Relaxed surfaces of Zr3Se (P42/n)

Miller indices refer to the conventional cell with roughly a = 11.0 Å, c = 5.5 Å. A slab's termination, or an adsorbate's site, needn't be the most stable one. Unless it was free, the lattice is the bulk crystal's, which may come from another functional.

A (221) slab (32 Se and 96 Zr atoms), relaxed in r2SCAN with the first 49 atoms held:
128
Lattice="15.5197 0 0 7.7928 13.4214 0 0 0 27.7722" pbc="T T F"
Se 10.101 3.641 11.699
Zr 20.364 12.763 11.74
Zr 5.438 7.443 11.863
Zr 11.554 8.127 11.939
Zr 16.005 10.134 11.852
Zr 8.435 5.895 11.962
Se 5.926 10.172 11.951
Zr 3.355 4.713 12.141
Zr 15.145 1.26 12.161
Zr 5.389 2.183 12.253
Zr 17.551 7.323 12.361
Zr 15.469 4.593 12.639
Se 9.493 12.888 12.728
Zr 12.775 3.17 12.809
Se 17.928 11.834 12.812
Zr 10.406 1.24 12.984
Se 13.045 5.998 12.981
Se 5.961 4.944 13.065
Zr 15.505 13.239 13.154
Zr 13.422 10.509 13.432
Zr 2.272 2.228 13.54
Zr 8.035 3.151 13.632
Zr 12.099 13.119 13.652
Se 9.528 7.66 13.842
Zr 7.019 11.937 13.831
Zr 14.968 7.698 13.941
Zr 19.419 9.705 13.854
Zr 10.016 10.389 13.93
Se 13.08 0.77 14.094
Zr 10.61 5.069 14.053
Zr 7.092 8.834 14.287
Zr 4.465 6.755 14.672
Se 6.204 1.397 14.864
Zr 16.467 10.52 14.906
Zr 17.061 5.2 15.028
Zr 12.109 7.891 15.018
Zr 4.539 3.652 15.127
Zr 7.658 5.884 15.105
Se 17.549 7.929 15.117
Zr 14.978 2.47 15.307
Zr 19.042 12.438 15.326
Zr 9.285 13.361 15.419
Zr 13.655 5.08 15.527
Zr 11.572 2.35 15.805
Se 21.116 10.645 15.894
Zr 8.879 0.927 15.975
Se 14.032 9.591 15.978
Se 9.149 3.755 16.147
Zr 14.302 12.418 16.15
Se 17.252 12.05 7.425
Zr 4.024 0.743 7.735
Zr 7.043 3.082 7.695
Zr 9.636 1.507 7.829
Se 5.319 5.225 7.796
Zr 18.616 9.685 7.949
Zr 14.896 13.409 7.999
Zr 12.343 11.266 8.412
Se 13.927 5.952 8.579
Se 9.798 12.387 8.596
Zr 19.908 12.346 8.652
Zr 0.983 1.565 8.763
Zr 15.438 10.42 8.828
Zr 12.336 8.24 8.931
Zr 9.368 9.664 8.891
Zr 3.585 3.466 9.07
Zr 9.33 4.361 9.081
Zr 7.157 6.896 9.114
Zr 5.91 9.611 9.271
Se 13.958 0.749 9.492
Zr 19.378 6.834 9.478
Se 5.649 1.715 9.635
Zr 16.653 5.422 9.653
Se 9.886 7.098 9.738
Se 16.939 8.224 9.707
Zr 14.307 3.533 9.777
Zr 11.476 1.934 10.045
Zr 17.306 12.71 10.215
Zr 6.212 4.465 10.402
Zr 8.204 1.925 10.543
Zr 11.976 5.354 10.535
Zr 7.815 12.042 10.525
Zr 3.083 0.747 10.656
Se 13.444 9.924 10.711
Zr 18.874 9.912 10.816
Zr 13.896 12.619 10.778
Se 16.959 3.043 10.944
Zr 14.491 7.34 10.917
Zr 10.978 11.069 11.101
Zr 8.378 9.028 11.522
Se 2.078 2.684 16.225
Zr 11.561 10.939 16.332
Zr 9.52 8.24 16.609
Zr 13.913 0.006 16.707
Zr 4.135 0.913 16.825
Zr 8.226 10.88 16.807
Se 5.608 5.43 16.929
Zr 15.513 7.487 17.016
Zr 18.622 9.65 17.015
Zr 6.106 8.141 17.085
Zr 6.682 2.854 17.244
Se 17.018 11.958 17.21
Zr 11.108 5.399 17.269
Zr 18.643 6.542 17.545
Zr 16.075 4.39 17.804
Zr 12.583 8.315 18.026
Zr 13.39 2.931 18.052
Se 10.143 12.611 18.111
Zr 11.181 0.299 18.258
Zr 16.16 1.412 18.251
Zr 3.802 3.601 18.27
Zr 8.205 5.628 18.28
Se 13.725 5.736 18.343
Zr 15.209 10.231 18.363
Zr 20.817 11.151 18.591
Zr 9.577 2.708 18.652
Zr 7.766 0.187 18.845
Zr 12.788 12.07 18.94
Se 17.197 8.429 19.101
Zr 10.381 10.086 19.134
Se 10.171 7.344 19.198
Se 13.765 0.494 19.427
Se 5.285 1.463 19.393
Zr 7.661 8.971 19.373
Zr 5.611 6.032 19.556
Zr 19.928 8.626 19.677
Zr 17.824 11.197 19.697
Zr 8.025 11.981 19.756
Zr 7.05 3.384 20.115

A (120) slab (24 Se and 72 Zr atoms), relaxed in r2SCAN:
96
Lattice="5.4987 0 0 0 24.4866 0 0 0 28.9103" pbc="T T F"
Se 2.685 14.842 7.63
Zr 4.242 17.171 7.674
Zr 1.396 7.168 7.97
Se 0.18 11.582 8.084
Se 5.449 22.663 8.234
Zr 1.29 0.6 8.344
Zr 1.284 4.101 8.326
Zr 2.721 22.137 8.27
Zr 4.082 5.76 8.404
Zr 5.435 14.427 8.368
Zr 4.378 9.089 8.558
Zr 0.187 19.936 8.553
Zr 2.952 12.144 8.692
Se 2.944 19.427 8.76
Zr 3.702 2.618 9.102
Zr 1.449 17.106 9.101
Zr 1.433 9.78 9.951
Zr 3.957 24.418 10.12
Se 2.916 7.533 10.262
Zr 2.952 14.696 10.432
Zr 4.326 17.793 10.646
Se 5.25 4.288 10.656
Zr 1.304 22.917 10.711
Zr 0.108 7.047 10.79
Zr 5.278 12.547 10.759
Zr 4.187 21.186 10.803
Zr 1.135 1.853 10.896
Se 0.223 15.303 10.94
Zr 2.531 4.923 11.075
Se 2.492 12.095 11.384
Zr 1.626 19.69 11.387
Zr 3.995 9.815 11.614
Zr 4.031 2.443 12.411
Se 2.543 0.154 12.588
Zr 1.612 17.027 12.59
Zr 2.527 7.375 12.99
Zr 1.088 10.448 13.129
Se 0.243 21.437 13.063
Zr 1.265 13.857 13.212
Zr 4.195 15.527 13.2
Zr 5.322 24.199 13.188
Zr 0.177 5.195 13.293
Zr 4.376 18.966 13.335
Se 5.256 7.982 13.415
Zr 2.968 22.008 13.533
Zr 3.85 12.357 13.84
Se 2.957 4.739 13.861
Zr 1.46 2.464 14.08
Zr 1.46 19.574 14.83
Se 2.957 17.299 15.049
Zr 3.85 9.681 15.07
Zr 2.968 0.03 15.378
Se 5.256 14.056 15.496
Zr 4.376 3.072 15.575
Zr 0.177 16.843 15.617
Zr 4.195 6.511 15.71
Zr 1.265 8.18 15.698
Zr 5.322 22.326 15.722
Se 0.243 0.601 15.848
Zr 1.088 11.59 15.781
Zr 2.527 14.663 15.92
Zr 1.612 5.011 16.321
Se 2.543 21.883 16.322
Zr 4.031 19.595 16.499
Zr 3.995 12.223 17.296
Zr 1.626 2.348 17.523
Se 2.492 9.943 17.526
Zr 2.531 17.115 17.835
Se 0.223 6.735 17.971
Zr 1.135 20.185 18.015
Zr 4.187 0.852 18.107
Zr 0.108 14.991 18.12
Zr 5.278 9.491 18.152
Zr 1.304 23.607 18.199
Zr 4.326 4.245 18.265
Se 5.25 17.75 18.254
Zr 2.952 7.342 18.478
Se 2.916 14.505 18.648
Zr 3.957 22.107 18.79
Zr 1.433 12.258 18.959
Zr 1.449 4.932 19.81
Zr 3.702 19.42 19.808
Se 2.944 2.611 20.151
Zr 2.952 9.894 20.218
Zr 0.187 2.102 20.357
Zr 4.378 12.949 20.352
Zr 5.435 7.611 20.542
Zr 4.082 16.278 20.507
Zr 1.284 17.937 20.584
Zr 1.29 21.438 20.566
Zr 2.721 24.387 20.64
Se 5.449 23.862 20.677
Se 0.18 10.456 20.826
Zr 1.396 14.87 20.941
Zr 4.242 4.867 21.236
Se 2.685 7.196 21.28

A (310) slab (24 Se and 72 Zr atoms), relaxed in r2SCAN:
96
Lattice="5.4987 0 0 0 34.6293 0 0 0 25.759" pbc="T T F"
Zr 5.311 15.788 7.782
Zr 0.187 33.103 7.782
Se 2.529 15.862 8.175
Se 2.969 33.177 8.175
Zr 4.301 0.914 8.414
Zr 4.497 11.739 8.435
Zr 1.198 18.228 8.414
Zr 1.001 29.053 8.435
Zr 1.471 13.306 8.831
Zr 4.027 30.62 8.831
Se 0.278 7.41 8.994
Se 5.221 24.725 8.994
Zr 1.487 9.948 9.184
Zr 4.011 27.263 9.184
Zr 2.978 6.767 9.344
Zr 2.521 24.081 9.344
Se 0.23 2.932 9.637
Se 5.269 20.247 9.637
Zr 1.635 0.52 9.795
Zr 2.956 3.583 9.766
Zr 3.863 17.835 9.795
Zr 2.542 20.898 9.766
Zr 4.07 14.447 10.02
Zr 1.429 31.761 10.02
Zr 4.175 9.235 10.471
Zr 1.324 26.55 10.471
Se 2.93 11.822 10.631
Zr 1.18 15.958 10.643
Se 2.569 29.137 10.631
Zr 4.319 33.272 10.643
Zr 5.293 5.378 10.895
Zr 0.206 22.693 10.895
Zr 0.143 11.876 11.341
Zr 5.355 29.191 11.341
Zr 4.387 1.36 11.692
Se 2.508 5.501 11.68
Zr 1.251 8.066 11.707
Zr 1.112 18.675 11.692
Se 2.99 22.815 11.68
Zr 4.247 25.381 11.707
Zr 1.468 2.855 12.302
Zr 4.031 20.169 12.302
Se 5.273 14.418 12.558
Zr 3.89 16.812 12.601
Se 0.226 31.732 12.558
Zr 1.609 34.127 12.601
Zr 2.557 13.675 12.697
Zr 2.942 30.99 12.697
Zr 2.557 10.565 13.062
Zr 2.942 27.88 13.062
Zr 3.89 7.429 13.158
Se 5.273 9.823 13.201
Zr 1.609 24.743 13.158
Se 0.226 27.138 13.201
Zr 4.031 4.071 13.457
Zr 1.468 21.386 13.457
Se 2.99 1.425 14.079
Zr 1.112 5.565 14.067
Zr 1.251 16.174 14.052
Se 2.508 18.74 14.079
Zr 4.387 22.88 14.067
Zr 4.247 33.489 14.052
Zr 0.143 12.365 14.418
Zr 5.355 29.679 14.418
Zr 0.206 1.548 14.864
Zr 5.293 18.862 14.864
Zr 1.18 8.283 15.116
Se 2.93 12.419 15.128
Zr 4.319 25.598 15.116
Se 2.569 29.733 15.128
Zr 4.175 15.005 15.288
Zr 1.324 32.32 15.288
Zr 4.07 9.794 15.739
Zr 1.429 27.108 15.739
Zr 2.542 3.343 15.993
Zr 3.863 6.406 15.964
Zr 2.956 20.657 15.993
Zr 1.635 23.72 15.964
Se 5.269 3.993 16.122
Se 0.23 21.308 16.122
Zr 2.521 0.159 16.415
Zr 2.978 17.474 16.415
Zr 1.487 14.293 16.575
Zr 4.011 31.607 16.575
Se 0.278 16.83 16.765
Se 5.221 34.145 16.765
Zr 1.471 10.935 16.928
Zr 4.027 28.25 16.928
Zr 1.198 6.012 17.345
Zr 4.497 12.502 17.324
Zr 4.301 23.327 17.345
Zr 1.001 29.817 17.324
Se 2.529 8.378 17.584
Se 2.969 25.693 17.584
Zr 5.311 8.452 17.977
Zr 0.187 25.767 17.977

A (100) slab (8 Se and 24 Zr atoms), relaxed in r2SCAN:
32
Lattice="5.4987 0 0 0 10.9508 0 0 0 25.416" pbc="T T F"
Se 5.265 10.46 7.566
Zr 2.535 10.002 7.77
Zr 1.017 3.85 8.362
Zr 3.989 1.864 8.518
Zr 0.205 7.991 8.781
Zr 4.05 5.157 9.255
Se 2.962 7.792 9.316
Zr 1.294 0.822 9.588
Zr 4.226 10.21 10.356
Se 2.573 3.201 10.485
Zr 1.418 5.906 10.675
Zr 5.371 2.963 11.168
Zr 1.611 9.12 11.517
Zr 4.32 7.146 11.712
Se 0.215 0.424 12.347
Zr 2.939 1.2 12.389
Zr 2.939 4.275 13.027
Se 0.215 5.052 13.069
Zr 4.32 9.28 13.704
Zr 1.611 7.306 13.899
Zr 5.371 2.512 14.248
Zr 1.418 10.52 14.741
Se 2.573 2.274 14.931
Zr 4.226 6.216 15.06
Zr 1.294 4.653 15.828
Se 2.962 8.634 16.1
Zr 4.05 0.319 16.161
Zr 0.205 8.435 16.635
Zr 3.989 3.612 16.898
Zr 1.017 1.626 17.053
Zr 2.535 6.425 17.646
Se 5.265 5.966 17.85

A (201) slab (24 Se and 72 Zr atoms), relaxed in r2SCAN with the first 34 atoms held:
96
Lattice="10.9508 0 0 0 15.5197 0 0 0 26.4411" pbc="T T F"
Zr 4.738 14.951 11.181
Zr 8.48 0.774 11.38
Zr 0.737 6.641 11.734
Zr 3.005 8.806 11.651
Zr 7.085 9.89 11.879
Zr 10.561 14.027 11.852
Zr 4.279 11.758 12.038
Zr 9.754 4.271 12.31
Zr 3.676 2.355 12.372
Zr 1.197 11.381 12.417
Zr 7.275 13.296 12.355
Zr 6.672 3.893 12.689
Zr 3.866 5.761 12.848
Zr 0.39 1.624 12.876
Zr 10.214 9.011 12.993
Zr 7.946 6.845 13.076
Zr 2.47 14.877 13.347
Zr 6.212 0.7 13.546
Se 8.619 2.196 13.809
Zr 5.085 8.344 13.92
Se 4.997 13.785 13.861
Zr 9.151 11.704 13.954
Se 3.143 10.267 14.119
Zr 1.61 4.438 14.177
Se 10.472 6.336 14.171
Se 0.479 13.212 14.436
Zr 9.341 15.11 14.43
Se 7.807 9.281 14.488
Se 5.954 5.763 14.746
Zr 1.8 7.844 14.653
Zr 5.865 11.204 14.687
Se 2.332 1.832 14.798
Zr 4.738 3.328 15.061
Zr 8.48 4.671 15.26
Zr 8.531 12.377 7.647
Zr 2.922 4.813 7.884
Zr 0.978 2.5 7.987
Zr 10.623 10.239 8.006
Zr 6.972 6.079 8.135
Zr 4.267 7.744 8.304
Zr 9.672 0.312 8.604
Zr 7.48 9.552 8.578
Zr 3.664 14.083 8.642
Zr 1.297 7.433 8.698
Zr 0.321 13.181 8.946
Zr 6.672 15.373 8.933
Zr 3.784 1.988 8.976
Zr 10.264 5.075 9.011
Zr 7.948 3.038 9.234
Zr 2.454 10.929 9.421
Zr 6.233 12.293 9.585
Zr 5.116 4.488 9.989
Se 5.029 9.85 9.951
Se 8.611 13.729 9.992
Zr 9.148 7.863 10.167
Zr 1.579 0.545 10.345
Se 10.459 2.486 10.296
Se 3.165 6.345 10.321
Se 7.872 5.423 10.607
Se 0.491 9.331 10.58
Zr 9.33 11.193 10.573
Zr 1.818 3.922 10.703
Se 5.93 1.905 10.813
Zr 5.887 7.299 10.826
Se 2.309 13.446 10.906
Zr 3.013 12.698 15.529
Zr 0.742 10.502 15.603
Zr 10.589 2.413 15.704
Zr 7.117 13.795 15.78
Zr 4.295 0.131 15.877
Zr 3.635 6.234 16.2
Zr 9.74 8.155 16.196
Zr 7.306 1.715 16.261
Zr 1.204 15.191 16.404
Zr 6.674 7.742 16.563
Zr 0.37 5.592 16.772
Zr 3.87 9.67 16.767
Zr 10.193 12.824 16.831
Zr 7.979 10.635 16.947
Zr 2.403 3.287 17.236
Zr 6.132 4.659 17.461
Zr 9.278 15.51 17.596
Se 8.6 6.031 17.715
Se 4.94 2.179 17.768
Zr 1.55 8.273 17.757
Zr 5.253 12.213 17.774
Zr 9.325 3.371 18.013
Se 3.34 14.136 18.02
Se 10.487 10.174 18.103
Zr 1.935 11.751 18.119
Se 0.48 1.582 18.321
Zr 6.032 15.214 18.327
Se 7.879 13.191 18.423
Se 6.045 9.512 18.628
Se 2.282 5.74 18.67
Zr 4.54 7.293 18.783
